Relaxed structures from a DFT study of Cl at the coincidence interface of Ir(111) with N-terminated TiN(111)

They can include metastable forms and reference structures, such as a clean host or a free molecule. Learned potentials proposed many of the starting structures, and made any amorphous part.

A periodic cell (ClIr92N52Ti39), relaxed in r2SCAN with the first 42 atoms held:
184
Lattice="10.8748 0 0 -5.4374 9.4178 0 0.0246 1.0838 21.7513" pbc="T T T"
Ti 7.55 0.943 17.796
Ti -0.409 1.743 17.827
Ti 2.505 2.425 17.762
Ti 5.468 3.04 17.786
Ti 0.479 4.67 17.812
Ti 3.389 5.272 17.8
Ti 1.255 7.512 17.805
Ti 4.16 8.182 17.803
Ti -3.866 8.955 17.81
Ti -0.899 9.644 17.826
Ti 8.428 3.881 17.874
Ti 6.262 5.952 17.871
Ti -1.74 6.808 17.893
N 5.825 1.366 18.747
N 0.884 2.955 18.691
N 3.794 3.553 18.684
N -2.586 10.158 18.69
N 8.801 2.199 18.814
N 6.695 4.219 18.769
N -1.159 5.136 18.775
N 1.765 5.807 18.752
N 4.616 6.474 18.802
N -3.465 7.292 18.777
N -0.461 7.974 18.8
N 5.375 9.483 18.754
N 2.506 8.688 18.97
Ir 9.23 3.09 20.644
Ir 5.172 5.687 20.643
Ir -1.414 7.909 20.645
Ir 1.109 3.146 20.675
Ir 3.842 3.274 20.67
Ir 6.533 3.368 20.664
Ir -0.319 5.431 20.665
Ir 2.393 5.567 20.666
Ir 1.184 7.924 20.712
Ir 3.858 7.929 20.713
Ir 6.763 7.881 20.669
Ir 2.51 10.25 20.707
Ir 5.287 10.157 20.667
Ir -2.848 10.258 20.674
Ir -0.138 10.369 20.663
Ir 7.953 5.562 20.823
Ir -0.235 1.313 1.111
Ir 2.487 1.346 1.102
Ir 7.886 1.325 1.107
Ir 5.181 1.377 1.11
Ir -1.603 3.65 1.148
Ir 1.105 3.667 1.111
Ir 3.82 3.712 1.113
Ir 6.521 3.725 1.148
Ir -0.204 6.034 1.108
Ir 2.481 6.034 1.141
Ir 5.214 6.081 1.106
Ir -4.264 8.405 1.112
Ir -1.563 8.415 1.114
Ir 1.117 8.415 1.136
Ir 3.861 8.399 1.134
Ir -2.899 6.07 1.152
Ir 1.119 0.566 3.33
Ir 3.829 0.568 3.337
Ir 6.556 0.564 3.319
Ir 9.275 0.554 3.323
Ir -0.247 2.911 3.334
Ir 2.47 2.917 3.336
Ir 5.206 2.913 3.346
Ir 7.918 2.906 3.336
Ir 1.126 5.271 3.33
Ir 3.853 5.286 3.337
Ir 6.574 5.269 3.336
Ir 2.486 7.629 3.321
Ir 5.213 7.629 3.317
Ir -1.594 5.261 3.357
Ir -2.954 7.622 3.35
Ir -0.233 7.629 3.363
Ir 3.831 2.132 5.543
Ir 2.485 4.503 5.532
Ir 5.203 4.487 5.538
Ir 1.122 2.137 5.564
Ir 6.552 2.133 5.574
Ir 9.28 2.127 5.563
Ir -0.222 4.488 5.552
Ir 7.928 4.476 5.579
Ir -1.599 6.838 5.561
Ir 3.85 6.849 5.569
Ir 6.556 6.839 5.557
Ir 1.127 6.852 5.557
Ir -2.97 9.2 5.566
Ir -0.254 9.203 5.552
Ir 2.472 9.203 5.551
Ir 5.195 9.199 5.556
Ir 3.832 3.691 7.684
Ir 7.901 1.337 7.784
Ir -0.256 1.353 7.769
Ir 2.434 1.385 7.811
Ir 5.137 1.366 7.776
Ir -1.567 3.693 7.803
Ir 6.579 3.664 7.783
Ir 1.186 3.766 7.78
Ir -2.918 6.033 7.769
Ir 5.165 6.019 7.771
Ir -0.222 6.08 7.782
Ir 2.503 6.111 7.77
Ir -4.351 8.376 7.805
Ir -1.648 8.423 7.786
Ir 3.831 8.443 7.762
Ir 1.092 8.456 7.773
Cl 5.734 4.746 9.667
Ir 6.385 0.722 9.929
Ir 2.755 3.13 9.923
Ir -1.518 5.222 9.931
Ir 1.252 5.42 9.922
Ir -3.02 7.519 9.915
Ir 5.063 7.563 9.938
Ir -0.29 7.707 9.938
Ir 2.47 7.9 9.934
Ir 3.611 0.589 9.967
Ir 8.271 2.65 9.966
Ir 0.032 2.95 9.951
Ir -4.58 9.854 9.958
N 3.726 3.59 11.694
N 4.658 6.55 11.722
N 5.92 1.388 11.77
N 8.77 2.139 11.808
N 0.775 2.86 11.818
N 1.66 5.747 11.847
N 2.561 8.666 11.776
N 5.448 9.457 11.752
N 2.981 0.657 11.862
N -1.289 5.071 11.899
N -3.308 7.236 11.866
N -0.38 7.916 11.906
N 6.707 4.344 11.972
Ti 4.239 1.91 12.623
Ti 7.099 2.664 12.737
Ti 2.087 4.036 12.683
Ti 5.001 4.832 12.672
Ti 2.954 6.973 12.699
Ti 5.868 7.732 12.733
Ti 1.281 1.158 12.771
Ti -0.876 3.35 12.78
Ti 7.897 5.535 12.796
Ti 0.003 6.215 12.792
Ti -2.04 8.407 12.81
Ti 0.901 9.138 12.775
Ti 3.792 9.893 12.799
N 7.54 0.939 14.094
N -0.42 1.684 14.093
N 2.511 2.408 14.068
N 5.424 3.101 14.07
N 8.376 3.847 14.14
N 0.416 4.578 14.119
N 3.373 5.296 14.054
N 6.274 6.042 14.116
N 1.281 7.469 14.108
N 4.202 8.193 14.07
N -3.761 8.923 14.109
N -0.821 9.637 14.105
N -1.663 6.748 14.161
Ti 3.785 3.608 15.228
Ti 5.864 1.39 15.268
Ti 8.757 2.143 15.308
Ti 0.81 2.9 15.269
Ti 6.694 4.322 15.314
Ti -1.258 5.077 15.336
Ti 1.723 5.795 15.279
Ti 4.622 6.537 15.28
Ti -3.359 7.252 15.322
Ti -0.38 7.942 15.329
Ti 2.536 8.665 15.297
Ti 5.417 9.432 15.295
Ti -2.496 10.132 15.268
N 1.249 1.209 16.449
N 4.185 1.911 16.437
N 2.113 4.102 16.438
N 7.114 2.63 16.49
N -0.834 3.379 16.488
N 5.025 4.81 16.463
N 7.941 5.544 16.528
N 0.023 6.281 16.499
N 2.939 6.995 16.5
N 5.839 7.723 16.495
N -2.092 8.444 16.486
N 0.851 9.16 16.505
N 3.761 9.889 16.51

A periodic cell (ClIr92N52Ti39), relaxed in r2SCAN with the first 42 atoms held:
184
Lattice="10.8748 0 0 -5.4374 9.4178 0 0.0246 1.0838 21.7513" pbc="T T T"
Ti 7.55 0.943 17.796
Ti -0.409 1.743 17.827
Ti 2.505 2.425 17.762
Ti 5.468 3.04 17.786
Ti 0.479 4.67 17.812
Ti 3.389 5.272 17.8
Ti 1.255 7.512 17.805
Ti 4.16 8.182 17.803
Ti -3.866 8.955 17.81
Ti -0.899 9.644 17.826
Ti 8.428 3.881 17.874
Ti 6.262 5.952 17.871
Ti -1.74 6.808 17.893
N 5.825 1.366 18.747
N 0.884 2.955 18.691
N 3.794 3.553 18.684
N -2.586 10.158 18.69
N 8.801 2.199 18.814
N 6.695 4.219 18.769
N -1.159 5.136 18.775
N 1.765 5.807 18.752
N 4.616 6.474 18.802
N -3.465 7.292 18.777
N -0.461 7.974 18.8
N 5.375 9.483 18.754
N 2.506 8.688 18.97
Ir 9.23 3.09 20.644
Ir 5.172 5.687 20.643
Ir -1.414 7.909 20.645
Ir 1.109 3.146 20.675
Ir 3.842 3.274 20.67
Ir 6.533 3.368 20.664
Ir -0.319 5.431 20.665
Ir 2.393 5.567 20.666
Ir 1.184 7.924 20.712
Ir 3.858 7.929 20.713
Ir 6.763 7.881 20.669
Ir 2.51 10.25 20.707
Ir 5.287 10.157 20.667
Ir -2.848 10.258 20.674
Ir -0.138 10.369 20.663
Ir 7.953 5.562 20.823
Ir -0.228 1.309 1.111
Ir 2.493 1.343 1.1
Ir 7.894 1.318 1.106
Ir 5.188 1.371 1.106
Ir -1.596 3.641 1.146
Ir 1.113 3.66 1.11
Ir 3.828 3.706 1.12
Ir 6.528 3.718 1.146
Ir -0.19 6.024 1.113
Ir 2.49 6.029 1.135
Ir 5.222 6.076 1.103
Ir -4.26 8.402 1.11
Ir -1.558 8.421 1.121
Ir 1.128 8.41 1.132
Ir 3.868 8.394 1.134
Ir -2.901 6.059 1.162
Ir 9.293 0.545 3.326
Ir 1.135 0.561 3.332
Ir 3.841 0.559 3.337
Ir 6.57 0.552 3.318
Ir -0.228 2.903 3.335
Ir 2.49 2.913 3.348
Ir 7.929 2.896 3.337
Ir -1.578 5.254 3.349
Ir 1.14 5.261 3.326
Ir 3.865 5.268 3.341
Ir 6.583 5.254 3.34
Ir -2.941 7.614 3.343
Ir -0.213 7.62 3.342
Ir 2.505 7.616 3.324
Ir 5.227 7.617 3.316
Ir 5.211 2.904 3.354
Ir -0.194 4.478 5.549
Ir -1.568 6.835 5.537
Ir 1.145 6.838 5.54
Ir -0.24 9.191 5.544
Ir 1.159 2.136 5.578
Ir 3.843 2.143 5.589
Ir 6.546 2.122 5.558
Ir 9.302 2.112 5.56
Ir 2.525 4.479 5.574
Ir 5.22 4.466 5.563
Ir 7.959 4.467 5.566
Ir 3.866 6.812 5.563
Ir 6.585 6.823 5.55
Ir -2.951 9.195 5.559
Ir 2.499 9.192 5.551
Ir 5.213 9.188 5.553
Ir 5.174 1.295 7.732
Ir 6.675 3.65 7.732
Ir 5.244 6.032 7.734
Ir 2.484 6.135 7.731
Ir -0.232 1.342 7.784
Ir 7.925 1.306 7.786
Ir 2.471 1.373 7.796
Ir -1.523 3.66 7.776
Ir 1.22 3.757 7.774
Ir -2.884 6.031 7.752
Ir -0.19 6.076 7.763
Ir -4.35 8.373 7.773
Ir -1.634 8.415 7.772
Ir 1.129 8.447 7.772
Ir 3.867 8.416 7.78
Cl 4.627 4.001 9.094
Ir 2.709 3.1 9.848
Ir 6.378 0.717 9.934
Ir 8.172 2.704 9.949
Ir 6.773 5.079 9.941
Ir -1.473 5.219 9.935
Ir 1.256 5.403 9.914
Ir -3.029 7.515 9.939
Ir -0.273 7.713 9.935
Ir 2.502 7.87 9.936
Ir 3.609 0.561 9.96
Ir 0.043 2.923 9.951
Ir 5.101 7.377 9.956
Ir -4.607 9.807 9.963
N 3.691 3.586 11.74
N 4.624 6.546 11.742
N 5.895 1.408 11.761
N 8.734 2.152 11.786
N 0.73 2.86 11.844
N 6.654 4.404 11.827
N 1.644 5.75 11.84
N 2.554 8.67 11.763
N 5.434 9.457 11.766
N 2.964 0.678 11.86
N -1.304 5.092 11.916
N -3.32 7.278 11.902
N -0.387 7.926 11.904
Ti 4.222 1.922 12.644
Ti 7.079 2.687 12.711
Ti 2.058 4.035 12.675
Ti 4.933 4.845 12.675
Ti 2.925 6.986 12.729
Ti 1.26 1.169 12.765
Ti -0.91 3.363 12.769
Ti 7.89 5.58 12.807
Ti -0.001 6.231 12.798
Ti 5.842 7.754 12.763
Ti -2.035 8.434 12.807
Ti 0.894 9.156 12.765
Ti 3.765 9.907 12.79
N 7.523 0.951 14.079
N -0.442 1.694 14.092
N 2.493 2.412 14.077
N 5.426 3.124 14.053
N 8.341 3.861 14.119
N 0.4 4.585 14.121
N 3.352 5.305 14.058
N 6.261 6.042 14.113
N 1.266 7.478 14.106
N 4.185 8.206 14.075
N -3.776 8.935 14.118
N -0.831 9.651 14.104
N -1.682 6.758 14.157
Ti 3.772 3.619 15.232
Ti 5.856 1.403 15.263
Ti 8.739 2.152 15.301
Ti 0.794 2.905 15.267
Ti 6.678 4.332 15.302
Ti -1.274 5.081 15.334
Ti 1.715 5.798 15.283
Ti 4.615 6.541 15.286
Ti -3.368 7.259 15.328
Ti -0.391 7.946 15.328
Ti 2.523 8.675 15.295
Ti 5.396 9.439 15.296
Ti -2.512 10.139 15.271
N 4.178 1.916 16.436
N 2.102 4.105 16.44
N 1.239 1.215 16.45
N 7.105 2.635 16.486
N -0.846 3.385 16.485
N 5.016 4.816 16.464
N 7.935 5.55 16.529
N 0.014 6.286 16.498
N 2.93 7.001 16.5
N 5.83 7.728 16.496
N -2.101 8.45 16.488
N 0.843 9.166 16.502
N 3.751 9.897 16.509

A periodic cell (ClIr92N52Ti39), relaxed in r2SCAN with the first 42 atoms held:
184
Lattice="10.8748 0 0 -5.4374 9.4178 0 0.0246 1.0838 21.7513" pbc="T T T"
Ti 7.55 0.943 17.796
Ti -0.409 1.743 17.827
Ti 2.505 2.425 17.762
Ti 5.468 3.04 17.786
Ti 0.479 4.67 17.812
Ti 3.389 5.272 17.8
Ti 1.255 7.512 17.805
Ti 4.16 8.182 17.803
Ti -3.866 8.955 17.81
Ti -0.899 9.644 17.826
Ti 8.428 3.881 17.874
Ti 6.262 5.952 17.871
Ti -1.74 6.808 17.893
N 5.825 1.366 18.747
N 0.884 2.955 18.691
N 3.794 3.553 18.684
N -2.586 10.158 18.69
N 8.801 2.199 18.814
N 6.695 4.219 18.769
N -1.159 5.136 18.775
N 1.765 5.807 18.752
N 4.616 6.474 18.802
N -3.465 7.292 18.777
N -0.461 7.974 18.8
N 5.375 9.483 18.754
N 2.506 8.688 18.97
Ir 9.23 3.09 20.644
Ir 5.172 5.687 20.643
Ir -1.414 7.909 20.645
Ir 1.109 3.146 20.675
Ir 3.842 3.274 20.67
Ir 6.533 3.368 20.664
Ir -0.319 5.431 20.665
Ir 2.393 5.567 20.666
Ir 1.184 7.924 20.712
Ir 3.858 7.929 20.713
Ir 6.763 7.881 20.669
Ir 2.51 10.25 20.707
Ir 5.287 10.157 20.667
Ir -2.848 10.258 20.674
Ir -0.138 10.369 20.663
Ir 7.953 5.562 20.823
Ir -0.237 1.305 1.108
Ir 2.485 1.336 1.096
Ir 7.884 1.316 1.102
Ir 5.179 1.365 1.105
Ir -1.608 3.64 1.144
Ir 1.103 3.656 1.106
Ir 3.818 3.7 1.11
Ir 6.519 3.716 1.143
Ir -0.208 6.022 1.101
Ir 2.479 6.024 1.133
Ir -2.9 6.062 1.146
Ir 5.213 6.071 1.105
Ir -4.266 8.394 1.106
Ir -1.565 8.404 1.108
Ir 1.119 8.403 1.13
Ir 3.861 8.39 1.129
Ir 3.825 0.543 3.318
Ir 6.555 0.541 3.312
Ir 9.272 0.537 3.319
Ir 1.113 0.55 3.321
Ir -0.252 2.893 3.322
Ir 2.465 2.901 3.332
Ir 5.198 2.891 3.335
Ir 7.911 2.886 3.33
Ir 6.566 5.247 3.328
Ir 1.118 5.258 3.31
Ir 3.846 5.265 3.325
Ir -2.961 7.608 3.349
Ir -0.227 7.612 3.34
Ir 2.489 7.608 3.317
Ir 5.209 7.611 3.311
Ir -1.597 5.24 3.357
Ir 3.816 2.096 5.53
Ir -0.229 4.467 5.543
Ir 2.472 4.481 5.524
Ir 5.21 4.461 5.526
Ir -1.599 6.816 5.533
Ir 1.118 6.831 5.544
Ir 6.561 6.808 5.542
Ir -2.978 9.169 5.545
Ir -0.264 9.175 5.541
Ir 5.186 9.172 5.546
Ir 1.118 2.116 5.559
Ir 6.536 2.1 5.556
Ir 9.271 2.102 5.552
Ir 7.928 4.452 5.554
Ir 3.845 6.815 5.557
Ir 2.473 9.175 5.552
Ir 3.835 3.68 7.629
Ir 5.214 5.976 7.75
Ir -0.261 1.336 7.768
Ir 2.428 1.325 7.773
Ir 5.12 1.329 7.756
Ir 7.892 1.301 7.768
Ir -1.569 3.649 7.77
Ir 6.57 3.637 7.756
Ir 1.158 3.723 7.76
Ir -2.947 5.992 7.761
Ir -0.233 6.058 7.757
Ir 2.491 6.065 7.756
Ir -4.368 8.362 7.764
Ir -1.653 8.376 7.759
Ir 1.101 8.427 7.763
Ir 3.844 8.386 7.767
Ir 6.354 0.741 9.931
Ir 8.145 2.69 9.934
Ir 0.018 2.92 9.925
Cl 3.874 3.709 9.855
Ir 6.682 5.043 9.931
Ir -1.513 5.199 9.928
Ir 1.19 5.447 9.924
Ir 5.071 7.319 9.94
Ir -3.067 7.508 9.931
Ir -0.289 7.697 9.925
Ir 2.489 7.888 9.925
Ir -4.633 9.814 9.936
Ir -1.863 9.906 9.934
N 3.022 0.74 11.831
N 5.898 1.429 11.778
N 8.759 2.17 11.764
N 0.817 2.919 11.783
N 6.672 4.427 11.831
N 1.661 5.742 11.835
N 4.647 6.564 11.773
N 2.57 8.68 11.757
N 5.46 9.479 11.752
N -1.279 5.099 11.905
N -3.298 7.289 11.901
N -0.38 7.936 11.901
N 3.784 3.631 12.108
Ti 1.303 1.216 12.704
Ti 7.113 2.705 12.708
Ti -0.858 3.365 12.749
Ti 2.941 6.998 12.715
Ti 5.869 7.793 12.747
Ti 0.907 9.172 12.743
Ti 4.268 1.944 12.772
Ti 2.085 4.06 12.78
Ti 5.004 4.905 12.786
Ti 7.932 5.596 12.813
Ti 0.023 6.242 12.807
Ti -2.024 8.471 12.801
Ti 3.782 9.922 12.787
N 7.545 0.96 14.076
N -0.42 1.709 14.073
N 2.49 2.4 14.122
N 5.493 3.128 14.127
N 8.369 3.868 14.115
N 0.414 4.594 14.129
N 3.361 5.357 14.12
N 6.287 6.057 14.134
N 1.28 7.49 14.105
N 4.202 8.224 14.072
N -3.76 8.953 14.106
N -0.814 9.655 14.12
N -1.667 6.771 14.151
Ti 5.887 1.403 15.282
Ti 8.76 2.166 15.298
Ti 0.806 2.905 15.268
Ti 3.793 3.633 15.286
Ti 6.703 4.326 15.317
Ti -1.256 5.087 15.335
Ti 1.73 5.817 15.299
Ti 4.621 6.568 15.297
Ti -3.353 7.261 15.332
Ti -0.384 7.953 15.328
Ti 2.534 8.688 15.29
Ti 5.413 9.454 15.284
Ti -2.515 10.149 15.277
N 4.189 1.921 16.447
N 1.244 1.217 16.455
N 7.126 2.638 16.496
N -0.837 3.389 16.487
N 2.113 4.114 16.45
N 5.031 4.824 16.479
N 7.948 5.559 16.532
N 0.02 6.292 16.503
N 2.938 7.015 16.508
N 5.841 7.742 16.497
N -2.092 8.454 16.49
N 0.854 9.168 16.508
N 3.762 9.904 16.505

A slab (ClIr92N52Ti39), relaxed in r2SCAN with the first 42 atoms held:
184
Lattice="10.8748 0 0 -5.4374 9.4178 0 0 0 32.82" pbc="T T F"
Ti 7.55 0.943 12.436
Ti 2.505 2.425 12.401
Ti 5.468 3.04 12.425
Ti 3.389 5.272 12.439
Ti 1.255 7.512 12.445
Ti 4.16 8.182 12.442
Ti -3.866 8.955 12.449
Ti 4.538 0.226 12.466
Ti -0.409 1.743 12.467
Ti 8.428 3.881 12.514
Ti 0.479 4.67 12.451
Ti 6.262 5.952 12.511
Ti -1.74 6.808 12.533
N 2.851 0.74 13.329
N 0.884 2.955 13.33
N 3.794 3.553 13.324
N 10.812 0.065 13.394
N 5.825 1.366 13.387
N 6.695 4.219 13.409
N -1.159 5.136 13.415
N 1.765 5.807 13.392
N 4.616 6.474 13.442
N -3.465 7.292 13.416
N -0.461 7.974 13.44
N 8.801 2.199 13.454
N 2.506 8.688 13.609
Ir -0.15 0.739 15.307
Ir 2.589 0.84 15.314
Ir 7.947 0.832 15.347
Ir 5.299 0.951 15.302
Ir -1.645 3.09 15.284
Ir 1.109 3.146 15.314
Ir 3.842 3.274 15.309
Ir 6.533 3.368 15.304
Ir -0.319 5.431 15.304
Ir 2.393 5.567 15.305
Ir 5.172 5.687 15.282
Ir -4.112 7.881 15.308
Ir -1.414 7.909 15.284
Ir 1.184 7.924 15.351
Ir 3.858 7.929 15.352
Ir -2.922 5.562 15.462
N 2.924 0.715 6.504
N 5.857 1.442 6.509
N 8.78 2.173 6.516
N 0.831 2.898 6.504
N 3.767 3.619 6.501
N 6.696 4.344 6.517
N -1.259 5.071 6.519
N 1.671 5.795 6.51
N 4.605 6.518 6.514
N -3.348 7.237 6.519
N -0.422 7.961 6.517
N 2.508 8.69 6.512
N 5.434 9.413 6.512
Ti 1.253 1.207 7.239
Ti 4.18 1.926 7.234
Ti 2.092 4.101 7.236
Ti 5.02 4.828 7.25
Ti 9.198 0.482 7.252
Ti 7.103 2.654 7.256
Ti -0.842 3.379 7.256
Ti -2.929 5.551 7.268
Ti 0 6.269 7.261
Ti 2.931 7 7.25
Ti 5.859 7.729 7.259
Ti -2.092 8.445 7.257
Ti 0.834 9.167 7.252
N 4.594 0.233 8.787
N 7.529 0.961 8.792
N -0.42 1.693 8.786
N 2.507 2.41 8.778
N 5.444 3.137 8.788
N 8.366 3.868 8.808
N 0.41 4.59 8.793
N 3.35 5.306 8.782
N 6.28 6.03 8.807
N -1.682 6.755 8.812
N 1.251 7.483 8.794
N 4.181 8.206 8.792
N -3.767 8.923 8.794
Ti 10.838 0.026 9.909
Ti 2.919 0.705 9.874
Ti 5.848 1.399 9.902
Ti 8.749 2.166 9.927
Ti 0.819 2.911 9.877
Ti 3.782 3.62 9.864
Ti 6.695 4.333 9.919
Ti -1.254 5.076 9.927
Ti 1.711 5.805 9.905
Ti 4.616 6.544 9.922
Ti -3.357 7.244 9.927
Ti -0.401 7.938 9.931
Ti 2.51 8.685 9.914
N 9.194 0.479 11.139
N 1.239 1.211 11.084
N 4.182 1.914 11.078
N 7.115 2.634 11.124
N -0.84 3.384 11.119
N 2.101 4.108 11.08
N 5.026 4.822 11.108
N 0.012 6.287 11.13
N 2.932 7.006 11.136
N 5.836 7.729 11.126
N -2.102 8.445 11.119
N 0.839 9.165 11.138
N -2.93 5.55 11.16
Ir 1.194 0.067 17.504
Ir 3.901 0.076 17.515
Ir 6.589 0.082 17.526
Ir 9.326 0.066 17.526
Ir -0.204 2.393 17.503
Ir 2.516 2.419 17.494
Ir 7.919 2.41 17.498
Ir 5.213 2.454 17.501
Ir -1.571 4.727 17.543
Ir 1.133 4.745 17.502
Ir 3.848 4.79 17.505
Ir 6.554 4.81 17.544
Ir -0.177 7.114 17.512
Ir 2.506 7.117 17.53
Ir 5.242 7.16 17.506
Ir -2.872 7.149 17.554
Ir 1.155 1.64 19.727
Ir 3.87 1.648 19.739
Ir 6.591 1.643 19.714
Ir 9.31 1.633 19.727
Ir -0.208 3.982 19.728
Ir 2.509 3.987 19.736
Ir 5.232 3.993 19.738
Ir 7.951 3.983 19.733
Ir 1.158 6.336 19.731
Ir 6.58 6.34 19.741
Ir 3.868 6.351 19.727
Ir -2.924 8.701 19.747
Ir -0.194 8.704 19.738
Ir 2.517 8.7 19.719
Ir 5.235 8.705 19.715
Ir -1.562 6.335 19.757
Ir 5.236 0.848 21.949
Ir -4.279 7.913 21.943
Ir -0.205 0.852 21.959
Ir 2.509 0.851 21.96
Ir 7.956 0.853 21.952
Ir -1.568 3.206 21.965
Ir 1.166 3.206 21.958
Ir 3.87 3.196 21.963
Ir 6.581 3.209 21.953
Ir -0.207 5.549 21.961
Ir -2.929 5.563 21.957
Ir 2.508 5.567 21.958
Ir 5.24 5.566 21.968
Ir -1.565 7.91 21.99
Ir 1.159 7.917 21.954
Ir 3.876 7.91 21.953
Ir 3.876 0.077 24.134
Ir 6.608 0.077 24.14
Ir 3.872 4.775 24.131
Ir -2.93 7.128 24.142
Ir -0.193 7.123 24.132
Ir 1.142 0.099 24.177
Ir 9.311 0.072 24.172
Ir -0.198 2.427 24.184
Ir 7.952 2.417 24.177
Ir 2.532 2.468 24.212
Ir 5.211 2.47 24.19
Ir -1.548 4.747 24.182
Ir 1.202 4.768 24.199
Ir 6.545 4.769 24.187
Ir 2.548 7.091 24.186
Ir 5.206 7.099 24.18
Ir 3.904 1.51 26.292
Ir 1.171 1.615 26.317
Ir 6.608 1.67 26.277
Ir -0.21 4.016 26.315
Ir 7.887 3.965 26.279
Ir -1.572 6.346 26.319
Ir 1.062 6.434 26.289
Ir 6.689 6.405 26.282
Ir -2.926 8.692 26.32
Ir -0.176 8.714 26.32
Ir 2.554 8.697 26.277
Ir 5.177 8.661 26.279
Cl 0.484 2.818 28.237

A slab (ClIr93N52Ti39), relaxed in r2SCAN with the first 42 atoms held:
185
Lattice="10.8748 0 0 -5.4374 9.4178 0 0 0 32.82" pbc="T T F"
Ti 7.55 0.943 12.436
Ti 2.505 2.425 12.401
Ti 5.468 3.04 12.425
Ti 3.389 5.272 12.439
Ti 1.255 7.512 12.445
Ti 4.16 8.182 12.442
Ti -3.866 8.955 12.449
Ti 4.538 0.226 12.466
Ti -0.409 1.743 12.467
Ti 8.428 3.881 12.514
Ti 0.479 4.67 12.451
Ti 6.262 5.952 12.511
Ti -1.74 6.808 12.533
N 2.851 0.74 13.329
N 0.884 2.955 13.33
N 3.794 3.553 13.324
N 10.812 0.065 13.394
N 5.825 1.366 13.387
N 6.695 4.219 13.409
N -1.159 5.136 13.415
N 1.765 5.807 13.392
N 4.616 6.474 13.442
N -3.465 7.292 13.416
N -0.461 7.974 13.44
N 8.801 2.199 13.454
N 2.506 8.688 13.609
Ir -0.15 0.739 15.307
Ir 2.589 0.84 15.314
Ir 7.947 0.832 15.347
Ir 5.299 0.951 15.302
Ir -1.645 3.09 15.284
Ir 1.109 3.146 15.314
Ir 3.842 3.274 15.309
Ir 6.533 3.368 15.304
Ir -0.319 5.431 15.304
Ir 2.393 5.567 15.305
Ir 5.172 5.687 15.282
Ir -4.112 7.881 15.308
Ir -1.414 7.909 15.284
Ir 1.184 7.924 15.351
Ir 3.858 7.929 15.352
Ir -2.922 5.562 15.462
N 2.925 0.715 6.504
N 5.857 1.442 6.509
N 8.78 2.173 6.516
N 0.831 2.898 6.504
N 3.767 3.619 6.501
N 6.696 4.344 6.516
N -1.258 5.071 6.519
N 1.671 5.795 6.51
N 4.605 6.517 6.514
N -3.348 7.238 6.519
N -0.422 7.96 6.517
N 2.508 8.69 6.512
N 5.434 9.413 6.511
Ti 1.253 1.207 7.239
Ti 4.18 1.926 7.234
Ti 2.092 4.101 7.236
Ti 5.021 4.828 7.249
Ti 2.931 7 7.25
Ti 9.198 0.482 7.252
Ti 7.103 2.653 7.256
Ti -0.842 3.379 7.256
Ti -2.929 5.551 7.268
Ti 0.001 6.269 7.261
Ti 5.859 7.729 7.259
Ti -2.092 8.445 7.256
Ti 0.834 9.167 7.251
N 4.594 0.233 8.787
N 7.529 0.962 8.792
N -0.42 1.693 8.787
N 2.508 2.41 8.778
N 5.444 3.137 8.788
N 8.366 3.868 8.808
N 0.41 4.591 8.793
N 3.35 5.306 8.783
N 6.28 6.029 8.807
N -1.682 6.755 8.812
N 1.252 7.483 8.793
N 4.181 8.206 8.791
N -3.767 8.923 8.794
Ti 10.839 0.026 9.909
Ti 2.919 0.706 9.874
Ti 5.848 1.399 9.902
Ti 8.75 2.167 9.926
Ti 0.819 2.911 9.878
Ti 3.782 3.62 9.864
Ti 6.695 4.334 9.918
Ti -1.253 5.076 9.928
Ti 1.711 5.805 9.905
Ti 4.616 6.545 9.922
Ti -3.356 7.244 9.926
Ti -0.401 7.939 9.932
Ti 2.51 8.685 9.914
N 9.194 0.479 11.139
N 1.239 1.211 11.084
N 4.182 1.914 11.078
N 7.115 2.634 11.123
N -0.84 3.384 11.118
N 2.102 4.109 11.08
N 5.027 4.821 11.108
N 0.012 6.288 11.13
N 2.932 7.006 11.136
N 5.836 7.729 11.127
N -2.101 8.445 11.119
N 0.84 9.166 11.138
N -2.93 5.551 11.16
Ir 1.197 0.066 17.504
Ir 3.9 0.08 17.518
Ir 6.588 0.081 17.528
Ir 9.326 0.067 17.528
Ir -0.205 2.393 17.507
Ir 2.516 2.421 17.495
Ir 7.921 2.409 17.499
Ir 5.212 2.456 17.502
Ir -1.571 4.73 17.543
Ir 1.135 4.746 17.503
Ir 3.848 4.791 17.508
Ir 6.551 4.807 17.538
Ir -2.877 7.148 17.546
Ir -0.175 7.113 17.514
Ir 2.506 7.117 17.53
Ir 5.238 7.162 17.499
Ir 1.159 1.635 19.725
Ir 3.871 1.644 19.746
Ir 6.586 1.644 19.715
Ir 9.308 1.633 19.711
Ir -0.21 3.99 19.727
Ir 2.508 3.987 19.735
Ir 5.234 3.996 19.743
Ir 7.947 3.991 19.731
Ir 1.157 6.339 19.738
Ir 6.589 6.346 19.735
Ir 3.871 6.351 19.733
Ir -2.92 8.693 19.742
Ir -0.191 8.706 19.744
Ir 2.514 8.697 19.72
Ir 5.241 8.698 19.714
Ir -1.568 6.344 19.751
Ir -0.215 0.856 21.944
Ir 7.959 0.855 21.945
Ir 2.508 0.859 21.967
Ir 5.243 0.851 21.963
Ir -1.57 3.197 21.951
Ir 1.16 3.204 21.959
Ir 3.873 3.2 21.97
Ir 6.582 3.208 21.951
Ir -0.204 5.547 21.966
Ir -2.923 5.557 21.965
Ir 2.512 5.568 21.965
Ir 5.234 5.563 21.968
Ir -4.281 7.922 21.951
Ir -1.566 7.91 21.978
Ir 1.164 7.922 21.967
Ir 3.876 7.911 21.951
Ir 1.171 4.789 24.142
Ir -2.924 7.131 24.141
Ir -0.199 7.143 24.149
Ir 1.15 0.054 24.18
Ir 3.889 0.063 24.151
Ir 6.589 0.067 24.19
Ir 9.311 0.077 24.159
Ir -0.238 2.404 24.175
Ir 2.533 2.426 24.154
Ir 7.954 2.417 24.163
Ir 5.23 2.463 24.192
Ir -1.58 4.779 24.185
Ir 3.88 4.782 24.194
Ir 6.541 4.768 24.19
Ir 2.549 7.11 24.188
Ir 5.204 7.094 24.183
Ir 1.164 1.625 26.296
Ir 3.848 1.658 26.298
Ir 6.623 1.69 26.283
Ir 2.398 3.924 26.288
Ir 7.904 3.939 26.285
Ir -0.21 4.007 26.296
Ir 1.163 6.313 26.295
Ir 6.651 6.383 26.278
Ir 2.578 8.701 26.282
Ir 5.164 8.687 26.284
Ir -1.564 6.277 26.353
Ir -2.983 8.732 26.354
Ir -0.113 8.751 26.366
Cl -1.535 7.929 28.232
